Relaxed structures from a DFT study of a vacancy of Zn next to interstitial H in ZnO (P63mc)

They can include metastable forms and reference structures, such as a clean host or a free molecule. Learned potentials proposed many of the starting structures, and made any amorphous part.

A periodic cell (HO150Zn149, charge -1), relaxed in r2SCAN:
300
Lattice="16.1778 0 0 -8.0889 14.0103 0 0 0 15.6339" pbc="T T T"
Zn -0.007 1.872 0.013
Zn 3.24 1.863 0.002
Zn 12.939 1.87 0.005
Zn -1.619 4.672 0
Zn 1.614 4.67 0.002
Zn 4.852 4.669 0.001
Zn 8.091 4.669 0.001
Zn 3.232 7.474 0.002
Zn 6.471 7.473 0.001
Zn 4.852 10.277 0.002
Zn 8.095 10.272 0.002
Zn -6.465 13.073 0.004
Zn 3.233 13.076 0
Zn 6.464 13.08 0.013
O -0.009 1.876 1.989
O 3.229 1.876 1.982
O 6.476 1.877 1.974
O 9.71 1.869 1.976
O 12.941 1.868 1.985
O -1.619 4.668 1.98
O 1.614 4.672 1.982
O 4.851 4.674 1.981
O 8.09 4.669 1.98
O 11.325 4.666 1.976
O -3.234 7.462 1.965
O 0.001 7.47 1.976
O 3.234 7.473 1.982
O 6.467 7.472 1.981
O 9.702 7.463 1.974
O -4.858 10.255 1.956
O -1.613 10.271 1.962
O 1.62 10.274 1.976
O 4.849 10.276 1.982
O 8.078 10.275 1.982
O -6.504 13.095 2.005
O -3.222 13.09 1.956
O 0.009 13.079 1.965
O 3.236 13.078 1.98
O 6.459 13.08 1.989
Zn -4.852 12.141 2.517
Zn 1.614 0.941 2.612
Zn 4.855 0.929 2.579
Zn 8.087 0.932 2.593
Zn 11.322 0.934 2.608
Zn 14.558 0.935 2.617
Zn -0.002 3.741 2.614
Zn 3.234 3.739 2.607
Zn 6.47 3.737 2.603
Zn 9.707 3.736 2.604
Zn 12.941 3.738 2.608
Zn -1.62 6.541 2.599
Zn 1.615 6.54 2.608
Zn 4.851 6.539 2.609
Zn 8.087 6.538 2.603
Zn 11.325 6.54 2.593
Zn -3.243 9.343 2.567
Zn -0.004 9.342 2.594
Zn 3.232 9.341 2.608
Zn 6.468 9.34 2.607
Zn 9.711 9.341 2.579
Zn -1.624 12.147 2.567
Zn 1.614 12.143 2.599
Zn 4.847 12.141 2.614
Zn 8.081 12.141 2.612
O -4.856 12.144 4.53
O 1.614 0.942 4.593
O 4.854 0.943 4.565
O 8.092 0.935 4.573
O 11.324 0.934 4.588
O 14.558 0.935 4.596
O -0.002 3.737 4.593
O 3.234 3.742 4.586
O 6.471 3.74 4.582
O 9.708 3.735 4.584
O 12.942 3.736 4.588
O -1.616 6.536 4.579
O 1.617 6.538 4.587
O 4.851 6.539 4.588
O 8.086 6.536 4.582
O 11.325 6.534 4.573
O -3.231 9.334 4.554
O 0.005 9.337 4.574
O 3.235 9.34 4.587
O 6.465 9.338 4.586
O 9.698 9.335 4.565
O -1.611 12.141 4.554
O 1.621 12.142 4.579
O 4.851 12.143 4.593
O 8.08 12.141 4.593
Zn 0 1.869 5.222
Zn 3.24 1.868 5.204
Zn 6.471 1.866 5.199
Zn 9.703 1.867 5.212
Zn 12.939 1.87 5.218
Zn -1.62 4.674 5.217
Zn 1.617 4.671 5.217
Zn 4.855 4.67 5.213
Zn 8.089 4.67 5.212
Zn 11.323 4.673 5.212
Zn -3.237 7.476 5.196
Zn -0.003 7.475 5.21
Zn 3.234 7.473 5.215
Zn 6.472 7.471 5.213
Zn 9.708 7.473 5.199
Zn -4.852 10.279 5.158
Zn -1.621 10.276 5.183
Zn 1.614 10.276 5.21
Zn 4.852 10.274 5.217
Zn 8.091 10.27 5.204
Zn -6.462 13.07 5.185
Zn -3.239 13.072 5.158
Zn -0.005 13.075 5.196
Zn 3.231 13.076 5.217
Zn 6.47 13.076 5.222
O -4.851 10.268 7.137
O -3.229 13.077 7.137
O 0.001 1.867 7.202
O 3.235 1.869 7.183
O 6.476 1.869 7.175
O 9.706 1.868 7.191
O 12.942 1.868 7.197
O -1.617 4.67 7.195
O 1.618 4.671 7.195
O 4.854 4.67 7.191
O 8.089 4.67 7.189
O 11.324 4.67 7.191
O -3.236 7.468 7.173
O -0.001 7.472 7.188
O 3.235 7.472 7.193
O 6.472 7.471 7.191
O 9.708 7.468 7.175
O -1.616 10.273 7.159
O 1.617 10.275 7.188
O 4.853 10.274 7.195
O 8.087 10.274 7.183
O -6.469 13.075 7.171
O 0.003 13.078 7.173
O 3.235 13.076 7.195
O 6.472 13.075 7.202
Zn 1.625 0.927 7.812
Zn 4.857 0.922 7.797
Zn 8.084 0.929 7.818
Zn 11.321 0.934 7.823
Zn 14.56 0.934 7.825
Zn 0 3.738 7.825
Zn 3.238 3.732 7.819
Zn 6.472 3.73 7.818
Zn 9.706 3.736 7.82
Zn 12.941 3.739 7.823
Zn -1.623 6.544 7.82
Zn 1.614 6.54 7.821
Zn 4.854 6.537 7.82
Zn 8.095 6.54 7.818
Zn 11.326 6.544 7.818
Zn -3.238 9.345 7.795
Zn -0.009 9.345 7.813
Zn 3.232 9.342 7.821
Zn 6.475 9.34 7.819
Zn 9.719 9.343 7.797
Zn -4.836 12.132 7.769
Zn -1.624 12.142 7.795
Zn 1.61 12.144 7.82
Zn 4.852 12.141 7.825
Zn 8.098 12.139 7.812
O -4.834 12.131 9.732
O 1.624 0.92 9.801
O 4.853 0.934 9.76
O 8.087 0.929 9.793
O 11.325 0.934 9.8
O 14.563 0.932 9.804
O 0.001 3.73 9.804
O 3.235 3.735 9.795
O 6.472 3.732 9.793
O 9.709 3.734 9.797
O 12.942 3.735 9.8
O -1.621 6.538 9.795
O 1.616 6.537 9.798
O 4.853 6.538 9.797
O 8.093 6.538 9.793
O 11.327 6.542 9.793
O -3.229 9.341 9.758
O 0 9.34 9.788
O 3.235 9.342 9.798
O 6.472 9.341 9.795
O 9.706 9.34 9.76
O -1.615 12.136 9.758
O 1.616 12.144 9.795
O 4.858 12.144 9.804
O 8.104 12.144 9.801
Zn 0.009 1.861 10.424
Zn 3.255 1.859 10.417
Zn 6.458 1.853 10.428
Zn 9.698 1.864 10.426
Zn 12.942 1.868 10.429
Zn -1.618 4.675 10.427
Zn 1.621 4.669 10.427
Zn 4.857 4.666 10.422
Zn 8.088 4.67 10.424
Zn 11.323 4.679 10.426
Zn -3.238 7.496 10.433
Zn -0.006 7.477 10.424
Zn 3.235 7.472 10.425
Zn 6.476 7.47 10.422
Zn 9.713 7.491 10.428
Zn -1.63 10.281 10.419
Zn 1.61 10.276 10.424
Zn 4.855 10.272 10.427
Zn 8.106 10.262 10.417
Zn -6.422 13.048 10.358
Zn -0.022 13.067 10.433
Zn 3.231 13.074 10.427
Zn 6.482 13.071 10.424
Zn -4.844 10.288 10.455
Zn -3.243 13.061 10.455
O 0.022 1.841 12.406
O 3.242 1.885 12.393
O 6.48 1.893 12.398
O 9.708 1.865 12.403
O 12.952 1.862 12.407
O -1.609 4.66 12.404
O 1.618 4.668 12.405
O 4.854 4.678 12.4
O 8.09 4.669 12.4
O 11.328 4.67 12.403
O -3.222 7.471 12.403
O 0.005 7.47 12.401
O 3.234 7.473 12.403
O 6.465 7.467 12.4
O 9.69 7.451 12.398
O -4.882 10.189 12.35
O -1.611 10.27 12.39
O 1.622 10.27 12.401
O 4.855 10.275 12.405
O 8.078 10.26 12.393
O -6.434 13.055 12.4
O -3.177 13.143 12.35
O 0.007 13.065 12.403
O 3.248 13.073 12.404
O 6.505 13.07 12.406
H -5.631 12.591 12.718
Zn 4.857 0.901 13.022
Zn 8.073 0.92 13.015
Zn 11.323 0.932 13.028
Zn 14.567 0.929 13.036
Zn 0.005 3.724 13.028
Zn 3.244 3.741 13.032
Zn 6.472 3.739 13.031
Zn 9.707 3.736 13.024
Zn 12.943 3.738 13.028
Zn -1.62 6.542 13.025
Zn 1.615 6.538 13.031
Zn 4.85 6.54 13.033
Zn 8.086 6.535 13.031
Zn 11.328 6.558 13.015
Zn -0.012 9.347 13.024
Zn 3.234 9.342 13.031
Zn 6.47 9.33 13.032
Zn -3.284 9.402 13.007
Zn 9.737 9.353 13.022
Zn 1.613 12.142 13.025
Zn 4.866 12.144 13.028
Zn -1.696 12.152 13.007
Zn 1.66 0.968 13.059
Zn 8.08 12.089 13.059
O 1.605 0.947 15.015
O 8.093 0.938 14.999
O 11.327 0.934 15.008
O 14.556 0.936 15.013
O 4.856 0.958 15.007
O -0.002 3.735 15.006
O 3.232 3.74 15.01
O 6.471 3.744 15.011
O 9.707 3.735 15.005
O 12.943 3.734 15.008
O -1.615 6.533 15.006
O 1.617 6.537 15.01
O 4.85 6.54 15.011
O 8.081 6.534 15.011
O 11.323 6.532 14.999
O -3.235 9.334 14.997
O 0.002 9.339 15.004
O 3.236 9.341 15.01
O 6.466 9.341 15.01
O 9.687 9.325 15.007
O -1.612 12.144 14.997
O 1.624 12.142 15.006
O 4.853 12.144 15.006
O 8.071 12.147 15.015
O -4.891 12.164 15.125
Zn 6.472 1.867 15.624
Zn 9.704 1.867 15.628
Zn 11.324 4.672 15.628
Zn -3.239 7.481 15.613
Zn -0.005 7.476 15.629
Zn 9.708 7.471 15.624
Zn -4.86 10.318 15.553
Zn -1.631 10.282 15.609
Zn 1.612 10.276 15.629
Zn -3.278 13.06 15.553
Zn -0.01 13.075 15.613

A periodic cell (HO150Zn149, charge +1, net moment 2 μB), relaxed in HSEsol:
300
Lattice="16.0773 0 0 -8.0386 13.9233 0 0 0 15.5023" pbc="T T T"
Zn -0.08 1.902 0.043
Zn 3.29 1.898 0.043
Zn 6.451 1.869 0
Zn 12.84 1.866 0.002
Zn -1.618 4.653 0.001
Zn 1.607 4.654 0.002
Zn 4.829 4.654 0
Zn -3.211 7.413 0.001
Zn 6.423 7.424 -0.001
Zn 9.643 7.404 0.001
Zn -4.825 10.12 0.043
Zn 8.035 10.136 0.044
Zn -1.598 10.205 0.002
Zn 4.813 10.206 0.006
Zn -3.143 13.04 0.043
Zn 0.014 12.995 0
Zn 3.209 12.991 -0.001
Zn 6.364 13.031 0.044
O -6.462 12.978 1.864
O -0.009 1.855 1.972
O 3.211 1.851 1.971
O 6.423 1.853 1.96
O 9.643 1.854 1.959
O 12.861 1.854 1.962
O -1.607 4.639 1.961
O 1.604 4.638 1.96
O 4.815 4.636 1.96
O 8.034 4.641 1.959
O 11.253 4.641 1.959
O -3.218 7.429 1.96
O -0.004 7.425 1.959
O 3.212 7.424 1.96
O 6.426 7.426 1.96
O 9.643 7.428 1.962
O -4.829 10.205 1.972
O -1.613 10.21 1.96
O 1.603 10.21 1.96
O 4.818 10.208 1.965
O 8.031 10.203 1.98
O -3.223 12.995 1.971
O -0.01 12.992 1.96
O 3.212 12.992 1.96
O 6.42 12.993 1.98
Zn 1.6 0.858 2.534
Zn -4.889 12.096 2.534
Zn 4.822 0.929 2.606
Zn 8.036 0.927 2.583
Zn 11.25 0.926 2.584
Zn 14.46 0.927 2.607
Zn 0 3.715 2.598
Zn 3.207 3.713 2.596
Zn 6.427 3.713 2.583
Zn 9.643 3.712 2.58
Zn 12.859 3.713 2.584
Zn -1.61 6.497 2.584
Zn 1.604 6.498 2.583
Zn 4.818 6.495 2.584
Zn 8.033 6.496 2.584
Zn 11.252 6.497 2.584
Zn -3.215 9.283 2.597
Zn -0.003 9.28 2.583
Zn 3.208 9.279 2.586
Zn 6.418 9.278 2.6
Zn 9.64 9.276 2.607
Zn -1.613 12.061 2.596
Zn 1.602 12.066 2.584
Zn 4.812 12.059 2.6
Zn 8.064 12.082 2.571
O 1.603 0.92 4.519
O 8.035 0.928 4.545
O 11.252 0.927 4.547
O 6.428 3.712 4.545
O 9.644 3.712 4.543
O 12.859 3.711 4.546
O -1.611 6.496 4.546
O 1.605 6.497 4.545
O 4.821 6.496 4.546
O 8.036 6.498 4.547
O 11.251 6.498 4.546
O -0.003 9.282 4.545
O 3.212 9.281 4.548
O -4.833 12.069 4.519
O 1.604 12.067 4.546
O 8.035 12.066 4.543
O 4.82 0.927 4.559
O 14.466 0.927 4.561
O -0.002 3.711 4.555
O 3.211 3.711 4.553
O -3.219 9.283 4.555
O 6.425 9.281 4.558
O 9.642 9.281 4.561
O -1.612 12.066 4.553
O 4.818 12.064 4.558
Zn 0.007 1.85 5.162
Zn 3.2 1.85 5.159
Zn 6.431 1.857 5.169
Zn 9.644 1.857 5.163
Zn 12.856 1.857 5.172
Zn -1.612 4.641 5.168
Zn 1.605 4.643 5.17
Zn 4.822 4.64 5.167
Zn 8.037 4.64 5.163
Zn 11.251 4.64 5.164
Zn -3.219 7.424 5.168
Zn -0.003 7.425 5.165
Zn 3.213 7.424 5.166
Zn 6.428 7.422 5.171
Zn 9.643 7.422 5.172
Zn -4.826 10.221 5.162
Zn -1.608 10.208 5.17
Zn 1.604 10.21 5.166
Zn 4.817 10.208 5.177
Zn 8.032 10.214 5.17
Zn -6.434 12.995 5.162
Zn -3.23 12.986 5.159
Zn -0.003 12.996 5.167
Zn 3.21 12.996 5.171
Zn 6.43 12.99 5.17
O -0.001 1.855 7.132
O 3.211 1.856 7.129
O 6.431 1.858 7.132
O 9.645 1.857 7.128
O 12.86 1.857 7.136
O -1.611 4.641 7.132
O 1.606 4.642 7.134
O 4.823 4.642 7.131
O 8.038 4.642 7.128
O 11.252 4.641 7.129
O -3.218 7.425 7.132
O -0.002 7.426 7.129
O 3.214 7.426 7.13
O 6.429 7.427 7.135
O 9.645 7.426 7.136
O -4.826 10.212 7.132
O -1.609 10.21 7.134
O 1.606 10.21 7.13
O 4.822 10.211 7.141
O 8.036 10.212 7.137
O -6.433 12.995 7.135
O -3.219 12.993 7.129
O 0 12.996 7.131
O 3.215 12.995 7.135
O 6.43 12.994 7.137
Zn 1.606 0.93 7.747
Zn 4.823 0.929 7.735
Zn 8.04 0.929 7.746
Zn 11.25 0.929 7.748
Zn 14.466 0.927 7.747
Zn -0.003 3.714 7.743
Zn 3.215 3.715 7.742
Zn 6.431 3.715 7.746
Zn 9.645 3.713 7.745
Zn 12.858 3.714 7.748
Zn -1.609 6.498 7.746
Zn 1.606 6.5 7.747
Zn 4.821 6.499 7.747
Zn 8.036 6.496 7.748
Zn 11.253 6.495 7.748
Zn -3.217 9.281 7.743
Zn 0 9.281 7.747
Zn 3.212 9.281 7.748
Zn 9.643 9.281 7.747
Zn -4.823 12.066 7.747
Zn -1.607 12.067 7.742
Zn 1.606 12.066 7.747
Zn 6.429 9.281 7.754
Zn 4.821 12.068 7.754
Zn 8.035 12.066 7.75
O 1.608 0.934 9.724
O 4.827 0.931 9.708
O 8.04 0.928 9.713
O 11.253 0.928 9.715
O 14.467 0.925 9.72
O -0.001 3.717 9.713
O 3.216 3.719 9.712
O 6.431 3.716 9.713
O 9.645 3.713 9.711
O 12.86 3.713 9.715
O -1.608 6.499 9.713
O 1.607 6.5 9.713
O 4.823 6.501 9.714
O 8.037 6.498 9.715
O 11.253 6.498 9.715
O -3.214 9.281 9.713
O 0.001 9.282 9.713
O 3.215 9.283 9.714
O 6.434 9.285 9.724
O 9.641 9.283 9.72
O -4.819 12.066 9.724
O -1.603 12.066 9.712
O 1.61 12.066 9.714
O 4.826 12.069 9.724
O 8.037 12.067 9.727
Zn -0.01 1.865 10.314
Zn 3.227 1.867 10.311
Zn 6.437 1.861 10.323
Zn 9.646 1.859 10.328
Zn 12.856 1.859 10.326
Zn -1.612 4.644 10.325
Zn 1.607 4.646 10.324
Zn 4.826 4.647 10.325
Zn 8.04 4.641 10.328
Zn 11.252 4.641 10.328
Zn -3.216 7.422 10.325
Zn 0 7.427 10.327
Zn 3.214 7.428 10.328
Zn 6.43 7.425 10.329
Zn 9.645 7.421 10.326
Zn -4.821 10.199 10.314
Zn -1.605 10.209 10.324
Zn 1.608 10.21 10.328
Zn 4.82 10.21 10.329
Zn 8.036 10.208 10.339
Zn -6.431 12.996 10.295
Zn -3.202 13.001 10.311
Zn 0.005 12.996 10.325
Zn 3.214 12.996 10.329
Zn 6.427 12.996 10.339
O -0.003 1.857 12.294
O 3.224 1.861 12.291
O 6.436 1.86 12.293
O 9.648 1.858 12.295
O 12.861 1.857 12.296
O -1.61 4.641 12.295
O 1.608 4.64 12.295
O 4.826 4.645 12.295
O 8.04 4.643 12.295
O 11.253 4.641 12.295
O -3.218 7.425 12.295
O -0.001 7.426 12.295
O 3.215 7.427 12.295
O 6.433 7.432 12.298
O 9.646 7.427 12.296
O -4.825 10.209 12.294
O -1.61 10.213 12.295
O 1.608 10.211 12.295
O 4.825 10.212 12.298
O 8.045 10.23 12.322
O -6.418 13.003 12.295
O -3.208 13.002 12.291
O 0.003 12.997 12.295
O 3.221 12.996 12.298
O 6.45 12.992 12.322
Zn 1.612 0.935 12.822
Zn -4.816 12.069 12.822
Zn 4.838 0.938 12.903
Zn 8.044 0.93 12.909
Zn 11.251 0.929 12.911
Zn 14.46 0.935 12.91
Zn -0.004 3.723 12.903
Zn 3.22 3.726 12.904
Zn 6.435 3.718 12.909
Zn 9.646 3.714 12.913
Zn 12.858 3.715 12.91
Zn -1.608 6.499 12.907
Zn 1.608 6.501 12.908
Zn 4.824 6.503 12.908
Zn 8.037 6.496 12.911
Zn 11.253 6.494 12.91
Zn -3.209 9.275 12.903
Zn 0.002 9.282 12.908
Zn 3.214 9.282 12.911
Zn 6.427 9.283 12.911
Zn 9.647 9.272 12.91
Zn -1.595 12.066 12.903
Zn 1.612 12.066 12.908
Zn 4.821 12.065 12.911
Zn 8.059 12.08 12.895
O 1.605 1.166 14.8
O -4.619 11.947 14.8
O 4.828 0.932 14.875
O 8.038 0.924 14.877
O 11.252 0.922 14.878
O 14.463 0.93 14.88
O 0 3.717 14.875
O 3.213 3.715 14.876
O 6.426 3.716 14.877
O 9.644 3.713 14.879
O 12.863 3.714 14.878
O -1.606 6.5 14.875
O 1.606 6.497 14.875
O 4.818 6.501 14.876
O 8.032 6.5 14.878
O 11.255 6.5 14.878
O -3.213 9.281 14.875
O -0.002 9.282 14.875
O 3.214 9.283 14.877
O 6.43 9.291 14.879
O 9.644 9.278 14.88
O -1.608 12.065 14.876
O 1.607 12.062 14.875
O 4.83 12.064 14.879
O 8.047 12.073 14.932
H 8.778 12.494 15.427
Zn 9.646 1.857 15.499
Zn 8.038 4.642 15.499
Zn 11.251 4.64 15.499
Zn 0.002 7.428 15.499
Zn 3.211 7.428 15.5
Zn 1.607 10.207 15.5

A periodic cell (HO150Zn149, net moment 1 μB), relaxed in HSEsol:
300
Lattice="16.0773 0 0 -8.0386 13.9233 0 0 0 15.5023" pbc="T T T"
Zn -0.012 1.86 0.014
Zn 3.209 1.854 0.024
Zn 6.44 1.86 0.017
Zn 9.648 1.86 0.001
Zn 12.857 1.861 0.002
Zn 1.603 4.638 0.001
Zn 4.821 4.638 0.002
Zn 8.04 4.645 -0.001
Zn -6.415 12.984 0
Zn 0 12.999 0.009
Zn 3.213 12.996 0.001
Zn 6.422 12.999 0.012
O -4.826 10.211 1.931
O -0.007 1.862 1.975
O 3.213 1.86 1.981
O 6.434 1.862 1.976
O 9.646 1.858 1.965
O 12.859 1.858 1.967
O -1.609 4.641 1.962
O 1.606 4.64 1.966
O 4.821 4.64 1.966
O 8.037 4.641 1.963
O 11.253 4.64 1.958
O -3.215 7.424 1.951
O 0.001 7.425 1.96
O 3.213 7.425 1.962
O 6.426 7.425 1.961
O 9.643 7.424 1.953
O -1.604 10.213 1.961
O 1.608 10.211 1.961
O 4.819 10.211 1.963
O 8.029 10.213 1.963
O -6.45 13.007 1.981
O -3.204 13.007 1.965
O 0.005 12.999 1.969
O 3.213 12.996 1.965
O 6.421 12.999 1.973
Zn -3.229 9.288 2.549
Zn -4.825 12.067 2.538
Zn 1.601 0.93 2.593
Zn 4.824 0.926 2.587
Zn 8.041 0.93 2.589
Zn 11.253 0.929 2.585
Zn 14.465 0.93 2.592
Zn -0.004 3.718 2.589
Zn 3.213 3.717 2.591
Zn 6.431 3.719 2.588
Zn 9.646 3.716 2.581
Zn 12.859 3.716 2.581
Zn -1.612 6.501 2.573
Zn 1.605 6.498 2.581
Zn 4.821 6.498 2.582
Zn 8.039 6.501 2.575
Zn 11.253 6.502 2.567
Zn -0.002 9.282 2.577
Zn 3.213 9.281 2.581
Zn 6.428 9.281 2.579
Zn 9.654 9.289 2.551
Zn -1.611 12.069 2.575
Zn 1.608 12.065 2.584
Zn 4.818 12.065 2.587
Zn 8.032 12.067 2.583
O 9.646 3.714 4.547
O 12.86 3.713 4.547
O -1.607 6.496 4.54
O 1.607 6.496 4.547
O 4.821 6.496 4.547
O 8.036 6.497 4.541
O 11.253 6.497 4.534
O -3.214 9.28 4.522
O 0.003 9.279 4.542
O 3.214 9.281 4.546
O 6.426 9.28 4.545
O 9.641 9.281 4.525
O -4.824 12.071 4.525
O -1.604 12.067 4.545
O 1.61 12.066 4.55
O 1.604 0.933 4.56
O 4.823 0.934 4.556
O 8.041 0.93 4.554
O 11.253 0.928 4.55
O 14.467 0.929 4.557
O -0.002 3.713 4.554
O 3.214 3.715 4.556
O 6.431 3.716 4.553
O 4.82 12.066 4.552
O 8.032 12.066 4.551
Zn -3.218 7.428 5.148
Zn 9.647 7.428 5.148
Zn -4.824 10.209 5.126
Zn -1.611 10.205 5.146
Zn -3.218 12.991 5.147
Zn -0.003 1.858 5.174
Zn 3.213 1.858 5.169
Zn 6.433 1.859 5.167
Zn 9.648 1.86 5.168
Zn 12.859 1.86 5.168
Zn -1.611 4.644 5.165
Zn 1.605 4.642 5.17
Zn 4.823 4.643 5.169
Zn 8.041 4.645 5.165
Zn 11.254 4.646 5.162
Zn -0.003 7.424 5.161
Zn 3.214 7.425 5.165
Zn 6.431 7.424 5.162
Zn 1.607 10.208 5.164
Zn 4.822 10.208 5.165
Zn 8.039 10.206 5.153
Zn -6.431 12.991 5.151
Zn 0.001 12.994 5.162
Zn 3.215 12.996 5.169
Zn 6.428 12.994 5.17
O 0 1.854 7.142
O 3.212 1.855 7.14
O 6.434 1.858 7.135
O 9.648 1.858 7.134
O 12.862 1.858 7.134
O -1.608 4.64 7.132
O 1.606 4.639 7.136
O 4.822 4.639 7.135
O 8.04 4.642 7.131
O 11.254 4.643 7.128
O -3.216 7.422 7.114
O -0.001 7.422 7.127
O 3.214 7.423 7.131
O 6.43 7.423 7.128
O 9.647 7.423 7.114
O -4.823 10.203 7.094
O -1.606 10.205 7.114
O 1.608 10.208 7.13
O 4.821 10.208 7.131
O 8.035 10.208 7.12
O -6.434 12.992 7.126
O -3.21 12.994 7.122
O 0.006 12.996 7.13
O 3.216 12.995 7.135
O 6.429 12.994 7.138
Zn 1.606 0.922 7.749
Zn 4.825 0.929 7.731
Zn 8.043 0.928 7.747
Zn 3.214 3.714 7.75
Zn 6.434 3.717 7.749
Zn 9.649 3.717 7.748
Zn 12.86 3.716 7.749
Zn -1.614 6.5 7.746
Zn 1.605 6.498 7.748
Zn 4.823 6.498 7.748
Zn 8.043 6.502 7.745
Zn 11.254 6.503 7.744
Zn -3.219 9.279 7.729
Zn -0.002 9.279 7.742
Zn 3.215 9.279 7.749
Zn 6.432 9.279 7.744
Zn 9.65 9.28 7.729
Zn -4.822 12.05 7.703
Zn -1.6 12.057 7.725
Zn 1.611 12.063 7.748
Zn 4.822 12.062 7.75
Zn 8.036 12.059 7.742
Zn 11.255 0.929 7.75
Zn 14.466 0.927 7.751
Zn -0.004 3.714 7.752
O 1.611 0.906 9.729
O 4.825 0.923 9.708
O 8.04 0.925 9.717
O 11.255 0.927 9.716
O 14.47 0.925 9.719
O -0.001 3.704 9.72
O 3.215 3.706 9.718
O 6.432 3.712 9.717
O 9.648 3.714 9.714
O 12.861 3.713 9.715
O -1.612 6.497 9.711
O 1.607 6.493 9.714
O 4.821 6.494 9.714
O 8.041 6.5 9.71
O 11.254 6.504 9.708
O -3.212 9.284 9.685
O 0.002 9.278 9.708
O 3.215 9.279 9.715
O 6.428 9.279 9.71
O 9.643 9.285 9.684
O -4.811 12.059 9.675
O -1.6 12.06 9.7
O 1.611 12.063 9.715
O 4.825 12.063 9.717
O 8.045 12.063 9.719
Zn -3.224 12.974 10.241
Zn 0 1.85 10.333
Zn 3.216 1.853 10.325
Zn 6.435 1.858 10.322
Zn 9.649 1.86 10.33
Zn 12.862 1.859 10.333
Zn -1.61 4.644 10.332
Zn 1.605 4.639 10.332
Zn 4.823 4.64 10.332
Zn 8.043 4.648 10.329
Zn 11.255 4.652 10.331
Zn -3.218 7.44 10.336
Zn -0.004 7.422 10.328
Zn 3.214 7.422 10.333
Zn 6.432 7.422 10.329
Zn 9.65 7.441 10.334
Zn -1.613 10.196 10.323
Zn 1.606 10.204 10.332
Zn 4.824 10.205 10.333
Zn 8.044 10.195 10.327
Zn -6.409 12.963 10.28
Zn 0.005 12.99 10.324
Zn 3.218 12.994 10.33
Zn 6.432 12.991 10.328
Zn -4.823 10.203 10.363
O -3.004 13.121 12.205
O 0.016 1.83 12.301
O 3.214 1.849 12.296
O 6.435 1.854 12.295
O 9.648 1.859 12.297
O 12.866 1.857 12.299
O -1.604 4.635 12.297
O 1.604 4.631 12.298
O 4.821 4.63 12.298
O 8.039 4.639 12.295
O 11.256 4.648 12.295
O -3.207 7.434 12.296
O 0.003 7.416 12.293
O 3.212 7.419 12.298
O 6.424 7.414 12.294
O 9.636 7.427 12.294
O -4.837 10.186 12.257
O -1.602 10.202 12.288
O 1.605 10.208 12.298
O 4.821 10.209 12.299
O 8.025 10.198 12.29
O -6.422 12.964 12.308
O 0.003 12.995 12.296
O 3.217 12.998 12.297
O 6.439 12.995 12.296
H -5.687 12.434 12.677
Zn 8.051 0.93 12.921
Zn 11.257 0.932 12.918
Zn 14.467 0.928 12.924
Zn -0.005 3.702 12.917
Zn 3.21 3.72 12.922
Zn 6.438 3.724 12.921
Zn 9.652 3.72 12.915
Zn 12.859 3.719 12.916
Zn -1.616 6.501 12.914
Zn 1.604 6.49 12.917
Zn 4.82 6.491 12.918
Zn 8.043 6.503 12.915
Zn 11.255 6.518 12.905
Zn -3.27 9.331 12.903
Zn -0.003 9.266 12.915
Zn 3.213 9.277 12.916
Zn 6.426 9.266 12.917
Zn 9.684 9.316 12.906
Zn 7.984 12.013 12.95
Zn 1.619 12.061 12.918
Zn 4.822 12.064 12.916
Zn 1.622 0.953 12.96
Zn 4.823 1.007 12.967
Zn -1.548 12.009 12.952
O 1.597 0.939 14.897
O 4.827 0.945 14.896
O 8.04 0.93 14.882
O 11.252 0.928 14.881
O 14.463 0.93 14.885
O -0.004 3.711 14.881
O 3.213 3.707 14.884
O 6.431 3.712 14.882
O 9.645 3.713 14.879
O 12.859 3.713 14.88
O -1.609 6.497 14.879
O 1.606 6.494 14.881
O 4.82 6.493 14.882
O 8.035 6.496 14.88
O 11.251 6.498 14.872
O -3.216 9.287 14.874
O -0.002 9.283 14.879
O 3.212 9.281 14.881
O 6.425 9.282 14.881
O 9.636 9.284 14.876
O -4.841 12.112 14.918
O -1.603 12.073 14.886
O 1.605 12.069 14.88
O 4.819 12.069 14.879
O 8.023 12.073 14.89
Zn -4.828 10.279 15.417
Zn -1.612 4.645 15.499
Zn 11.253 4.648 15.495
Zn -3.222 7.439 15.483
Zn -0.004 7.426 15.497
Zn 3.213 7.424 15.5
Zn 6.43 7.425 15.498
Zn 9.648 7.437 15.487
Zn -1.62 10.206 15.499
Zn 1.604 10.21 15.499
Zn 4.821 10.211 15.5
Zn 8.042 10.207 15.501
Zn -3.255 12.978 15.477
